Relaxed structures from a DFT study of these cases:
- an O vacancy near the interface of amorphous HfO2 on amorphous InGaZn4O7
- an O vacancy with added 2 H near the interface of amorphous HfO2 on amorphous InGaZn4O7

They can include metastable forms and reference structures, such as a clean host or a free molecule. Learned potentials proposed many of the starting structures, and made any amorphous part.

A periodic cell (Ga11H2Hf40In11O156Zn44, charge +1, net moment 1 μB), relaxed in r2SCAN:
264
Lattice="11 0 0 0 11 0 0 0 26.5684" pbc="T T T"
O 4.395 8.637 0.157
O 10.954 7.132 0.557
O 2.963 6.494 0.673
In 1.486 2.526 0.855
O 6.787 8.988 0.912
O 9.731 9.516 0.864
Zn 7.353 7.131 1.121
Zn 0.18 10.793 1.057
O 6.194 5.569 1.312
Zn 5.922 1.817 1.424
O 5.188 0.004 1.517
O 1.306 4.489 1.493
Zn 2.872 8.382 1.464
O 1.875 9.979 1.53
In 8.004 10.535 1.571
O 10.881 1.584 2.021
Zn 4.445 6.029 1.966
Zn 3.35 0.082 2.152
Zn 10.189 7.952 2.179
O 7.821 1.466 2.295
O 2.649 1.878 2.482
Zn 5.555 9.174 2.507
O 5.424 3.264 2.579
O 8.926 4.146 2.674
Zn 6.951 4.388 2.687
Ga 9.323 2.381 2.757
O 8.446 7.282 2.79
O 4.273 7.817 2.879
Zn 1.506 5.193 3.235
O 3.486 5.438 3.621
O 7.078 9.981 3.574
Zn 1.01 1.862 3.716
In 3.763 3.229 3.738
O 0.14 6.517 3.657
O 10.3 9.184 3.9
O 4.044 10.588 3.995
In 9.073 5.731 4.115
Zn 5.837 0.259 4.389
Zn 8.234 8.706 4.44
O 9.986 1.894 4.496
O 1.749 3.536 4.457
O 7.115 4.92 4.61
Ga 3.676 7.077 4.59
O 2.227 8.361 4.597
Zn 10.178 10.958 4.672
Ga 0.436 7.965 4.765
O 5.06 2.071 5.025
O 1.311 0.319 5.089
Ga 2.78 10.053 5.144
Zn 6.387 3.393 5.449
O 8.297 7.228 5.684
O 5.075 7.428 5.74
Zn 1.063 4.678 5.925
O 10.072 4.978 5.869
Zn 9.58 3.084 6.072
Zn 6.549 6.177 6.08
O 8.934 10.431 6.065
O 2.398 6.08 6.258
O 6.086 10.877 6.411
Ga 1.21 1.347 6.648
O 0.109 7.94 6.573
O 7.792 2.484 6.696
Zn 4.71 1.304 6.756
Zn 5.407 9.03 6.777
Ga 7.759 0.58 6.923
O 0.442 2.968 6.932
O 5.402 4.548 6.855
O 3.365 9.572 6.858
In 9.489 6.572 7.321
Zn 10.184 9.566 7.307
O 2.885 1.189 7.426
Zn 3.737 5.274 7.447
Zn 2.05 7.611 7.498
O 0.254 0.185 7.739
O 7.643 5.599 8.027
O 5.293 2.069 8.443
In 6.629 3.705 8.4
O 6.388 8.425 8.432
Ga 2.674 10.484 8.429
O 8.119 0.379 8.692
Zn 0.632 3.865 8.722
O 10.711 5.582 8.749
O 2.598 4.129 8.818
O 3.559 6.842 8.825
O 9.496 8.4 8.791
O 1.657 8.978 8.835
Zn 3.291 2.359 9.169
Ga 0.205 0.878 9.458
Zn 4.594 8.373 9.467
In 7.822 9.501 9.635
O 4.177 10.257 9.581
In 6.706 6.512 9.658
Zn 5.525 0.736 9.768
O 10.639 2.554 9.792
O 2.012 0.739 9.855
O 5.371 4.853 10.063
In 0.153 8.926 10.213
Zn 8.261 1.427 10.394
O 7.394 3.168 10.392
In 3.335 5.449 10.41
Ga 10.209 5.93 10.448
O 10.18 10.729 10.445
O 6.834 0.068 10.929
O 4.152 1.969 10.939
O 8.389 6.154 10.928
O 5.783 7.845 10.942
O 0.328 7.161 11.229
Zn 5.577 3.3 11.335
In 3.322 10.874 11.512
Zn 10.782 2.654 11.738
Zn 8.367 4.268 11.686
O 10.376 4.556 11.697
O 8.385 9.041 11.666
O 2.362 4.378 11.909
O 1.571 9.725 11.918
O 3.519 6.728 12.201
O 9.094 1.598 12.272
Zn 1.963 7.901 12.274
Zn 9.458 10.627 12.255
Zn 2.699 2.531 12.364
Zn 6.658 9.944 12.472
Zn 8.195 7.346 12.586
O 4.688 9.624 12.611
Ga 4.979 7.752 12.68
O 0.913 1.808 13.006
Zn 0.111 5.606 13.157
O 5.375 3.527 13.255
O 3.567 0.919 13.39
H 5.778 0.905 13.372
O 6.441 6.854 13.44
O 8.222 4.096 13.611
Zn 2.888 5.192 13.608
H 6.439 1.141 13.703
Zn 1.091 10.829 13.705
O 9.488 6.693 13.916
O 1.336 7.008 13.857
O 10.178 9.948 13.9
Ga 8.496 2.261 13.981
Zn 6.428 4.936 14.019
O 7.109 9.447 14.287
O 2.761 3.225 14.385
Zn 10.739 8.127 14.428
Zn 4.099 10.226 14.545
Hf 4.513 2.341 14.702
O 10.883 4.385 14.701
O 4.484 8.098 14.721
O 2.204 9.593 14.821
Hf 0.856 2.615 15.022
O 9.754 1.901 15.34
Hf 9.206 5.258 15.448
Hf 8.697 10.174 15.383
O 3.017 5.705 15.478
Hf 2.562 7.676 15.527
Hf 6.438 7.777 15.542
O 1.15 0.75 15.558
O 7.186 5.848 15.646
O 4.788 0.67 15.914
O 4.965 3.75 16.089
O 8.46 8.282 16.135
O 0.633 7.92 16.224
O 7.591 0.565 16.349
O 8.138 3.766 16.303
O 10.239 9.98 16.617
O 1.715 3.265 16.792
Hf 1.317 10.274 16.908
O 5.336 6.616 17.041
O 5.889 9.141 16.975
Hf 3.272 4.6 17.169
O 9.778 6.025 17.213
O 2.897 8.821 17.225
Hf 8.739 2.073 17.304
Hf 6.545 4.73 17.44
Hf 5.864 0.109 17.59
Hf 10.105 8.024 17.55
O 1.952 0.703 18.105
O 10.201 3.507 18.155
Hf 4.462 7.958 18.23
O 10.21 1.017 18.285
O 2.921 6.266 18.293
O 7.237 2.938 18.39
Hf 0.894 2.305 18.54
O 4.829 4.309 18.524
O 0.289 9.438 18.693
O 7.574 0.407 18.842
O 7.62 5.832 18.778
O 8.7 8.707 18.908
O 4.767 9.938 18.921
O 5.093 1.522 19.177
O 2.296 3.837 19.18
Hf 9.498 5.108 19.241
O 0.281 6.917 19.338
Hf 9.382 10.616 19.57
O 5.62 7.466 19.849
Hf 4.17 3.253 20.109
Hf 1.822 5.705 20.091
Hf 7.191 2.022 20.322
Hf 7.643 7.731 20.321
Hf 1.067 8.793 20.411
O 0.632 2.027 20.547
O 8.605 3.684 20.46
Hf 4.349 10.999 20.523
O 2.767 7.592 20.597
O 2.394 10.332 20.551
O 10.931 4.705 20.746
O 8.977 1.157 20.811
O 8.973 6.447 20.944
O 5.876 3.431 21.12
O 10.877 10.376 21.076
O 3.328 1.684 21.179
O 3.539 5.004 21.188
O 8.348 9.549 21.271
O 6.174 0.516 21.375
Hf 10.006 2.754 21.594
Hf 4.675 7.419 21.691
Hf 1.582 0.726 21.854
O 4.69 9.483 21.884
O 10.943 8.014 22.082
O 6.696 8.029 22.178
O 1.397 5.976 22.316
Hf 10.206 5.92 22.487
O 5.735 5.909 22.631
O 7.83 2.533 22.678
Hf 6.559 10.082 22.735
Hf 9.868 9.888 22.861
O 10.833 1.175 22.957
O 1.729 3.288 22.977
Hf 6.545 4.096 22.978
O 1.664 9.735 23.002
O 10.29 3.963 23.218
Hf 2.951 4.712 23.154
O 8.264 5.513 23.436
O 3.553 7.303 23.372
Hf 1.52 7.731 23.492
O 4.623 3.513 23.637
O 8.269 10.909 23.558
O 2.363 1.02 23.786
O 8.822 8.293 23.794
Hf 7.099 7.101 24.106
O 5.719 0.605 24.209
Hf 0.541 2.489 24.502
O 10.94 6.731 24.485
O 6.024 8.902 24.513
Hf 7.755 1.535 24.659
O 10.793 9.675 24.726
Hf 4.064 1.912 24.854
Zn 9.142 4.166 24.921
O 2.446 5.707 24.873
O 7.191 3.608 24.975
Hf 1.85 10.453 25.002
O 9.543 2.112 25.115
O 5.589 6.129 25.253
O 2.148 8.437 25.304
Hf 3.909 7.188 25.486
O 2.404 2.932 25.597
Hf 9.844 8.115 25.653
O 3.666 0.05 25.771
O 10.987 4.121 25.758
O 8.185 7.013 25.915
O 0.823 0.892 26.053
Hf 5.557 10.201 26.072
O 7.283 0.404 26.308
Zn 5.915 4.422 26.27
O 5.128 2.617 26.371
Hf 1.096 5.655 26.429

A periodic cell (Ga11H2Hf40In11O156Zn44, charge +2), relaxed in r2SCAN:
264
Lattice="11 0 0 0 11 0 0 0 26.5684" pbc="T T T"
O 4.389 8.627 0.119
O 2.963 6.471 0.643
O 10.955 7.121 0.55
In 1.493 2.517 0.856
O 6.771 8.972 0.913
O 9.725 9.494 0.888
Zn 7.328 7.113 1.103
Zn 0.164 10.787 1.051
O 6.182 5.546 1.318
Zn 5.901 1.812 1.437
Zn 2.859 8.366 1.417
O 1.311 4.48 1.48
O 1.866 9.962 1.489
O 5.192 10.993 1.504
In 7.99 10.517 1.568
O 10.868 1.569 2.021
Zn 4.418 5.985 1.952
Zn 3.345 0.058 2.119
Zn 10.176 7.919 2.179
O 7.79 1.441 2.301
O 2.638 1.843 2.477
Zn 5.532 9.172 2.5
O 5.387 3.254 2.59
O 8.907 4.108 2.652
Zn 6.929 4.355 2.693
Ga 9.302 2.344 2.76
O 8.431 7.229 2.775
O 4.253 7.797 2.835
Zn 1.48 5.163 3.235
O 3.455 5.421 3.624
O 0.119 6.497 3.649
O 7.078 9.946 3.582
Zn 0.986 1.792 3.713
In 3.733 3.196 3.752
O 10.25 9.153 3.949
O 4.049 10.533 3.953
In 9.063 5.668 4.099
Zn 5.833 0.227 4.395
O 1.712 3.488 4.434
Zn 8.183 8.593 4.372
O 9.931 1.833 4.508
Ga 3.684 7.078 4.534
O 7.118 4.829 4.632
O 2.218 8.326 4.636
Zn 10.067 10.91 4.736
Ga 0.421 7.936 4.769
O 5.035 2.022 5.035
O 1.297 0.28 5.092
Ga 2.781 10.038 5.123
Zn 6.368 3.322 5.475
O 8.266 7.165 5.663
O 5.066 7.37 5.704
O 10.033 4.899 5.849
Zn 1.023 4.597 5.92
Zn 9.538 3.008 6.097
Zn 6.526 6.108 6.076
O 8.936 10.42 6.244
O 2.325 5.973 6.324
O 6.079 10.84 6.413
Ga 1.18 1.307 6.649
O 0.07 7.859 6.571
Zn 5.409 8.983 6.714
Zn 4.676 1.24 6.762
O 7.778 2.387 6.807
O 3.463 9.663 6.815
O 0.405 2.924 6.941
O 5.383 4.489 6.872
Ga 7.705 0.498 7.056
In 9.464 6.487 7.279
Zn 10.255 9.488 7.342
O 2.85 1.199 7.433
Zn 3.707 5.196 7.461
Zn 1.919 7.409 7.586
O 0.197 0.177 7.748
O 7.648 5.516 8.006
O 6.384 8.296 8.337
In 6.598 3.619 8.412
Ga 2.733 10.448 8.398
O 5.255 1.986 8.483
Zn 0.639 3.876 8.707
O 10.769 5.62 8.714
O 1.678 8.94 8.746
O 7.672 0.207 8.93
O 2.592 4.094 8.851
O 3.543 6.764 8.865
O 9.586 8.342 8.855
Zn 3.316 2.321 9.144
Zn 4.571 8.311 9.397
Ga 0.232 0.878 9.456
Zn 5.746 0.494 9.602
In 6.62 6.378 9.605
In 7.833 9.197 9.616
O 4.252 10.219 9.559
O 2.012 0.591 9.828
O 10.693 2.552 9.787
O 5.373 4.737 10.104
In 0.291 9.022 10.243
O 7.479 3.186 10.324
Ga 10.214 6.043 10.384
O 10.149 10.762 10.447
In 3.366 5.348 10.459
Zn 8.206 1.417 10.592
O 5.845 7.849 10.839
O 8.392 6.318 10.858
O 3.902 2.079 10.994
O 0.329 7.23 11.238
O 6.471 0.804 11.399
Zn 5.686 2.86 11.392
In 3.407 10.969 11.493
Zn 8.323 4.396 11.56
O 10.314 4.6 11.59
Zn 10.844 2.718 11.696
O 8.161 9.281 11.687
O 1.663 9.72 11.903
O 2.159 4.516 11.978
O 3.604 6.723 12.206
Zn 2.021 7.881 12.283
Zn 9.477 10.691 12.273
O 9.145 1.68 12.409
Zn 2.64 2.642 12.361
Zn 8.189 7.478 12.539
O 4.713 9.631 12.55
Ga 5.058 7.805 12.57
Zn 6.58 10.289 12.586
O 0.93 1.789 12.98
Zn 0.163 5.567 13.04
O 5.327 3.497 13.236
O 3.692 0.909 13.444
O 6.467 6.928 13.417
O 8.081 4.196 13.47
Zn 2.907 5.266 13.624
Zn 1.12 10.816 13.658
O 9.531 6.716 13.81
O 1.362 6.944 13.844
H 6.686 1.667 13.93
Zn 6.319 4.987 13.927
O 10.208 9.933 13.866
Ga 9.008 2.708 13.994
O 7.126 9.566 14.313
O 2.735 3.247 14.362
Zn 10.787 8.113 14.407
O 10.56 4.08 14.466
Zn 4.111 10.234 14.531
H 6.777 1.325 14.608
Hf 4.496 2.351 14.714
O 4.512 8.178 14.744
O 2.191 9.579 14.781
Hf 0.916 2.582 15.038
O 9.709 1.659 15.314
Hf 9.118 5.377 15.364
Hf 8.771 10.217 15.391
O 1.205 0.745 15.535
O 3.034 5.728 15.495
Hf 2.602 7.704 15.524
Hf 6.45 7.842 15.534
O 7.152 5.856 15.596
O 4.803 0.704 15.958
O 8.188 3.712 16.134
O 4.95 3.789 16.093
O 8.509 8.274 16.068
O 0.663 7.905 16.204
O 7.587 0.552 16.36
O 10.286 9.964 16.643
O 1.69 3.315 16.768
Hf 1.347 10.27 16.922
O 5.35 6.648 17.02
O 5.931 9.154 17.009
O 9.786 6.003 17.1
Hf 3.278 4.647 17.197
O 2.93 8.856 17.205
Hf 8.735 2.075 17.291
Hf 6.543 4.735 17.398
Hf 5.872 0.131 17.602
Hf 10.153 7.987 17.553
O 1.946 0.732 18.096
O 10.193 3.508 18.119
Hf 4.493 7.983 18.225
O 10.214 1.015 18.273
O 7.246 2.981 18.33
O 2.933 6.315 18.311
Hf 0.879 2.326 18.547
O 4.851 4.364 18.524
O 7.657 5.848 18.699
O 0.385 9.363 18.698
O 7.587 0.459 18.839
O 8.735 8.723 18.884
O 4.763 9.967 18.934
O 5.121 1.56 19.183
O 2.296 3.871 19.153
Hf 9.528 5.134 19.202
O 0.172 6.766 19.21
Hf 9.372 10.636 19.578
O 5.626 7.471 19.844
Hf 4.183 3.295 20.105
Hf 1.783 5.718 20.096
Hf 7.197 2.06 20.312
Hf 7.656 7.756 20.305
O 8.612 3.696 20.427
Hf 4.376 0.046 20.536
O 0.617 2.059 20.538
Hf 1.12 8.895 20.474
O 2.725 7.601 20.633
O 2.41 10.41 20.589
O 8.97 1.177 20.812
O 10.916 4.705 20.759
O 8.947 6.447 20.933
O 5.885 3.469 21.112
O 10.869 10.426 21.069
O 3.346 1.74 21.172
O 3.511 4.997 21.196
O 8.348 9.565 21.252
O 6.193 0.551 21.382
Hf 9.983 2.784 21.601
Hf 4.685 7.43 21.695
Hf 1.588 0.818 21.878
O 4.707 9.502 21.868
O 10.947 8.007 22.048
O 6.705 8.037 22.165
O 1.383 5.951 22.315
Hf 10.177 5.935 22.488
O 5.732 5.926 22.628
O 7.836 2.566 22.668
Hf 6.58 10.087 22.72
O 1.688 3.204 22.927
Hf 9.899 9.905 22.875
O 10.824 1.181 22.973
Hf 6.53 4.111 22.985
O 1.592 9.731 22.984
Hf 2.895 4.65 23.141
O 10.277 3.98 23.231
O 8.252 5.519 23.436
O 3.561 7.344 23.368
Hf 1.523 7.712 23.475
O 8.282 10.923 23.541
O 4.601 3.511 23.628
O 2.405 0.985 23.784
O 8.839 8.297 23.779
Hf 7.104 7.117 24.101
O 5.718 0.618 24.208
Hf 0.5 2.49 24.525
O 10.935 6.74 24.472
O 6.048 8.92 24.494
Hf 7.744 1.531 24.658
O 2.429 5.707 24.831
O 10.772 9.708 24.758
Hf 4.066 1.905 24.861
Zn 9.119 4.178 24.926
O 7.176 3.604 24.973
Hf 1.845 10.445 25.004
O 9.526 2.115 25.133
O 5.6 6.131 25.247
O 2.131 8.429 25.29
Hf 3.908 7.17 25.463
O 2.383 2.947 25.568
Hf 9.848 8.117 25.653
O 3.661 0.052 25.785
O 10.962 4.13 25.756
O 8.185 7.022 25.908
O 0.824 0.899 26.051
Hf 5.555 10.197 26.063
O 7.293 0.383 26.294
Zn 5.909 4.418 26.271
O 5.116 2.617 26.382
Hf 1.095 5.647 26.416

A periodic cell (Ga11H2Hf40In11O156Zn44), relaxed in r2SCAN:
264
Lattice="11 0 0 0 11 0 0 0 26.5684" pbc="T T T"
O 4.391 8.633 0.164
O 10.95 7.128 0.561
O 2.955 6.497 0.685
In 1.473 2.526 0.851
O 6.785 8.984 0.914
O 9.728 9.513 0.863
Zn 7.353 7.128 1.121
Zn 0.176 10.789 1.06
O 6.191 5.566 1.316
Zn 5.926 1.81 1.417
O 5.186 0 1.516
O 1.302 4.488 1.491
Zn 2.868 8.38 1.473
O 1.869 9.974 1.543
In 8.003 10.53 1.574
O 10.877 1.583 2.023
Zn 4.447 6.038 1.969
Zn 3.348 0.083 2.146
Zn 10.187 7.954 2.178
O 7.822 1.463 2.3
O 2.647 1.879 2.474
Zn 5.553 9.174 2.509
O 5.431 3.255 2.578
O 8.926 4.146 2.676
Zn 6.951 4.388 2.689
Ga 9.321 2.381 2.763
O 8.446 7.285 2.788
O 4.272 7.819 2.888
Zn 1.512 5.202 3.225
O 3.491 5.439 3.621
O 7.077 9.982 3.573
Zn 1.011 1.867 3.713
In 3.765 3.229 3.729
O 0.145 6.524 3.653
O 10.302 9.191 3.893
O 4.045 10.595 3.989
In 9.07 5.739 4.115
Zn 5.837 0.267 4.384
O 1.752 3.544 4.442
O 9.989 1.897 4.499
Zn 8.24 8.727 4.457
O 7.114 4.926 4.609
Ga 3.674 7.074 4.603
O 2.229 8.369 4.596
Zn 10.189 10.961 4.68
Ga 0.438 7.974 4.761
O 5.059 2.077 5.022
O 1.315 0.325 5.083
Ga 2.786 10.059 5.142
Zn 6.39 3.396 5.451
O 8.298 7.235 5.679
O 5.08 7.432 5.743
Zn 1.068 4.693 5.907
O 10.074 4.99 5.862
Zn 9.587 3.095 6.074
Zn 6.553 6.182 6.089
O 8.933 10.42 6.057
O 2.409 6.091 6.245
O 6.091 10.883 6.401
Ga 1.213 1.359 6.644
O 0.109 7.947 6.566
O 7.798 2.486 6.684
Zn 4.713 1.308 6.754
O 5.401 4.553 6.847
Zn 5.416 9.035 6.781
Ga 7.765 0.581 6.915
O 0.458 2.989 6.904
O 3.381 9.585 6.851
In 9.488 6.588 7.322
Zn 10.192 9.575 7.323
O 2.886 1.195 7.418
Zn 3.742 5.285 7.455
Zn 2.045 7.615 7.498
O 0.231 0.216 7.722
O 7.64 5.611 8.014
O 5.292 2.074 8.436
In 6.618 3.719 8.403
O 6.399 8.432 8.429
Ga 2.686 10.491 8.426
O 8.125 0.382 8.681
Zn 0.66 3.895 8.693
O 10.719 5.599 8.738
O 2.622 4.142 8.809
O 3.542 6.858 8.823
O 9.496 8.401 8.791
O 1.635 9.003 8.802
Zn 3.29 2.363 9.18
Ga 0.213 0.888 9.454
Zn 4.609 8.373 9.461
In 7.829 9.509 9.65
O 4.186 10.257 9.573
In 6.728 6.51 9.671
O 2.025 0.741 9.845
Zn 5.523 0.751 9.772
O 10.707 2.585 9.756
O 5.364 4.868 10.046
In 0.168 8.93 10.226
Zn 8.258 1.452 10.358
O 7.388 3.199 10.378
In 3.337 5.462 10.417
Ga 10.212 5.933 10.443
O 10.196 10.723 10.425
O 6.836 0.077 10.919
O 4.167 1.973 10.942
O 8.399 6.139 10.938
O 5.787 7.842 10.934
O 0.358 7.154 11.21
Zn 5.585 3.323 11.337
In 3.335 10.877 11.511
Zn 10.833 2.685 11.709
Zn 8.409 4.216 11.735
O 10.401 4.577 11.694
O 8.392 9.066 11.68
O 2.38 4.377 11.914
O 1.589 9.724 11.901
O 9.156 1.682 12.123
O 3.536 6.727 12.209
Zn 9.451 10.707 12.247
Zn 1.989 7.907 12.273
Zn 2.704 2.532 12.391
Zn 6.674 10.003 12.498
Zn 8.206 7.358 12.579
O 4.699 9.63 12.608
Ga 4.996 7.762 12.681
O 0.911 1.835 13.023
Zn 0.143 5.63 13.146
O 5.362 3.57 13.248
H 5.62 0.941 13.325
O 3.512 0.907 13.393
O 6.457 6.866 13.434
H 6.319 1.137 13.618
Zn 2.93 5.167 13.624
O 8.247 4.021 13.654
Zn 1.116 10.848 13.698
Ga 8.417 2.06 13.942
O 9.488 6.687 13.91
O 1.334 7.045 13.854
O 10.199 9.973 13.866
Zn 6.482 4.931 14.011
O 7.049 9.474 14.309
O 2.793 3.226 14.404
Zn 10.714 8.152 14.401
Zn 4.115 10.228 14.552
Hf 4.543 2.34 14.7
O 10.97 4.451 14.707
O 4.478 8.088 14.719
O 2.221 9.603 14.824
Hf 0.845 2.624 15.032
Hf 8.66 10.273 15.314
O 9.809 2.037 15.421
Hf 9.221 5.203 15.408
O 3.015 5.709 15.49
Hf 2.548 7.679 15.512
Hf 6.437 7.781 15.538
O 1.163 0.751 15.552
O 7.196 5.862 15.641
O 4.811 0.666 15.909
O 4.978 3.74 16.099
O 8.438 8.335 16.089
O 0.613 7.97 16.209
O 8.121 3.814 16.365
O 7.614 0.562 16.454
O 10.198 10.033 16.576
O 1.73 3.252 16.811
Hf 1.283 10.257 16.876
O 5.867 9.126 16.989
O 5.342 6.599 17.054
Hf 3.279 4.586 17.169
O 9.758 6.05 17.18
O 2.874 8.792 17.232
Hf 8.777 2.114 17.284
Hf 6.548 4.739 17.451
Hf 10.019 8.062 17.465
Hf 5.864 0.097 17.616
O 1.916 0.668 18.106
O 10.23 3.535 18.172
Hf 4.452 7.95 18.224
O 10.178 1.031 18.331
O 2.923 6.238 18.315
O 7.23 2.893 18.4
Hf 0.895 2.286 18.547
O 4.831 4.29 18.535
O 0.23 9.413 18.668
O 7.628 5.837 18.805
O 7.503 0.316 18.944
O 8.674 8.677 18.908
O 4.744 9.919 18.932
O 5.064 1.504 19.186
O 2.298 3.808 19.206
Hf 9.528 5.133 19.237
O 0.281 6.872 19.376
Hf 9.347 10.6 19.573
O 5.604 7.443 19.852
Hf 4.168 3.232 20.114
Hf 1.829 5.684 20.102
Hf 7.189 2.001 20.32
Hf 7.63 7.695 20.316
Hf 1.035 8.763 20.375
O 8.611 3.677 20.455
O 2.375 10.303 20.549
Hf 4.332 10.976 20.533
O 0.628 2.009 20.558
O 2.747 7.579 20.615
O 8.969 1.138 20.835
O 10.928 4.686 20.77
O 8.973 6.435 20.964
O 5.875 3.41 21.131
O 10.866 10.35 21.071
O 3.314 1.661 21.191
O 3.553 5.001 21.204
O 8.339 9.526 21.286
O 6.146 0.512 21.405
Hf 9.998 2.746 21.589
Hf 4.664 7.394 21.69
Hf 1.569 0.697 21.851
O 4.68 9.458 21.89
O 10.943 8.003 22.085
O 6.684 8.007 22.179
O 1.398 5.962 22.334
Hf 10.213 5.9 22.49
O 5.734 5.891 22.645
O 7.836 2.522 22.694
Hf 6.554 10.062 22.729
Hf 9.857 9.874 22.853
O 10.828 1.153 22.964
O 1.733 3.288 22.987
Hf 6.544 4.078 22.981
O 1.666 9.732 23.015
O 10.29 3.942 23.228
Hf 2.958 4.706 23.165
O 8.264 5.494 23.45
O 3.551 7.288 23.381
Hf 1.521 7.729 23.483
O 4.624 3.497 23.645
O 8.258 10.889 23.568
O 2.351 1.014 23.791
O 8.819 8.273 23.795
Hf 7.095 7.085 24.105
O 5.712 0.594 24.227
Hf 0.539 2.478 24.495
O 10.948 6.722 24.494
O 6.021 8.889 24.518
Hf 7.756 1.523 24.66
O 10.785 9.665 24.725
Hf 4.056 1.899 24.857
Zn 9.137 4.151 24.925
O 2.459 5.689 24.892
O 7.183 3.593 24.986
Hf 1.841 10.444 25.005
O 9.541 2.099 25.125
O 5.584 6.123 25.263
O 2.143 8.427 25.306
Hf 3.905 7.183 25.493
O 2.398 2.92 25.599
Hf 9.842 8.104 25.65
O 3.657 0.038 25.776
O 10.984 4.111 25.765
O 8.182 7.004 25.918
O 0.817 0.883 26.059
Hf 5.554 10.195 26.071
O 7.277 0.403 26.319
Zn 5.905 4.414 26.273
O 5.11 2.614 26.379
Hf 1.091 5.652 26.425
